Relaxed structures: Fm-3m YSe(100) on F-43m AlAs(110)

4 cells of YSe(100) on 3 of AlAs(110), with [001] along [001]; the film is strained by +4.7% and −1.3% in the plane and −0.3% along its normal. The learned potential PET-MAD placed the film on the substrate, for up to three pairs of terminations. DFT then relaxed up to 6 Å on each side of the interface, with the rest of the substrate held and the rest of the film rigid, and the same atoms of each slab alone.

The interface (27 Al, 27 As, 20 Se and 20 Y atoms), relaxed in r2SCAN+rVV10:
94
Lattice="0 5.6672 0 -12.0219 0 0 0 0 44.8" pbc="T T F"
As -10.022 4.08 6.957
As -6.015 4.08 6.957
As -2.008 4.08 6.957
Al -8.018 5.238 7.636
Al -4.011 5.238 7.636
Al -0.003 5.238 7.636
Al -10.018 2.849 9.079
Al -6.01 2.849 9.079
Al -2.003 2.849 9.079
As -8.015 1.425 9.192
As -4.008 1.425 9.192
As -0.001 1.425 9.192
As -10.017 4.222 11.155
As -6.01 4.222 11.155
As -2.003 4.222 11.155
Al -12.02 5.653 11.195
Al -8.013 5.653 11.195
Al -4.006 5.653 11.195
As -8.015 1.417 13.178
As -4.007 1.417 13.178
As 0 1.417 13.178
Al -10.018 2.834 13.178
Al -6.011 2.834 13.178
Al -2.004 2.834 13.178
Al -8.015 0 15.182
Al -4.007 0 15.182
Al 0 0 15.182
As -10.018 4.25 15.182
As -6.011 4.25 15.182
As -2.004 4.25 15.182
As -8.015 1.417 17.185
As -4.007 1.417 17.185
As 0 1.417 17.185
Al -10.018 2.834 17.185
Al -6.011 2.834 17.185
Al -2.004 2.834 17.185
Al -4.008 0.017 19.199
As -6 4.234 19.225
As -2.016 4.234 19.224
As -10.019 4.257 19.156
Al -7.995 5.645 19.167
Al -0.021 5.645 19.167
Al -10.02 2.76 21.089
As -8.013 1.352 21.173
As -0.004 1.352 21.173
As -4.008 1.558 21.182
Al -6.103 2.877 21.293
Al -1.915 2.878 21.294
Al -4.009 5.416 22.743
As -10.02 3.956 23.151
Al -11.723 0.102 23.283
Al -8.316 0.101 23.283
As -5.984 4.217 23.39
As -2.034 4.218 23.39
Y -4.011 2.945 25.412
Y -10.02 2.262 25.46
Y -7.049 5.391 26
Y -0.968 5.39 26.001
Se -4.008 0.024 26.191
Se -7.028 2.548 26.276
Se -0.988 2.548 26.276
Se -10.019 5.161 26.396
Se -4.008 2.639 28.947
Se -10.018 2.502 29.012
Se -7.004 5.384 29.014
Se -1.012 5.384 29.014
Y -7.007 2.544 29.093
Y -1.008 2.544 29.093
Y -10.02 5.343 29.139
Y -4.008 5.484 29.085
Y -10.02 2.558 31.947
Se -7.015 2.558 31.947
Y -4.009 2.558 31.947
Se -1.004 2.558 31.947
Se -10.02 5.391 31.947
Y -7.015 5.391 31.947
Se -4.009 5.391 31.947
Y -1.004 5.391 31.947
Se -10.021 2.558 34.733
Se -4.01 2.558 34.733
Se -7.016 5.391 34.733
Se -1.005 5.391 34.733
Y -7.018 2.556 34.863
Y -1.007 2.556 34.863
Y -10.023 5.39 34.863
Y -4.012 5.39 34.863
Y -10.027 2.56 37.443
Y -4.016 2.56 37.443
Y -7.022 5.393 37.443
Y -1.011 5.393 37.443
Se -7.021 2.559 37.823
Se -1.01 2.559 37.823
Se -10.027 5.393 37.823
Se -4.016 5.393 37.823

The strained slab of Fm-3m YSe(100) alone (20 Se and 20 Y atoms), relaxed in r2SCAN+rVV10:
40
Lattice="0 5.6672 0 -12.0219 0 0 0 0 25.6" pbc="T T F"
Se -7.01 2.555 6.862
Se -0.999 2.555 6.862
Se -10.016 5.389 6.862
Se -4.005 5.389 6.862
Y -10.016 2.555 7.284
Y -4.005 2.555 7.284
Y -7.01 5.389 7.284
Y -0.999 5.389 7.284
Y -7.008 2.554 9.832
Y -0.997 2.554 9.832
Y -10.013 5.388 9.832
Y -4.002 5.388 9.832
Se -10.013 2.554 10.019
Se -4.002 2.554 10.019
Se -7.008 5.388 10.019
Se -0.997 5.388 10.019
Y -10.012 2.554 12.804
Se -7.006 2.554 12.804
Y -4.001 2.554 12.804
Se -0.995 2.554 12.804
Se -10.012 5.388 12.804
Y -7.006 5.388 12.804
Se -4.001 5.388 12.804
Y -0.995 5.388 12.804
Se -10.013 2.554 15.591
Se -4.002 2.554 15.591
Se -7.007 5.388 15.591
Se -0.996 5.388 15.591
Y -7.009 2.553 15.72
Y -0.998 2.553 15.72
Y -10.015 5.387 15.72
Y -4.004 5.387 15.72
Y -10.019 2.556 18.3
Y -4.008 2.556 18.3
Y -7.013 5.39 18.3
Y -1.002 5.39 18.3
Se -7.013 2.556 18.68
Se -1.002 2.556 18.68
Se -10.018 5.39 18.68
Se -4.007 5.39 18.68
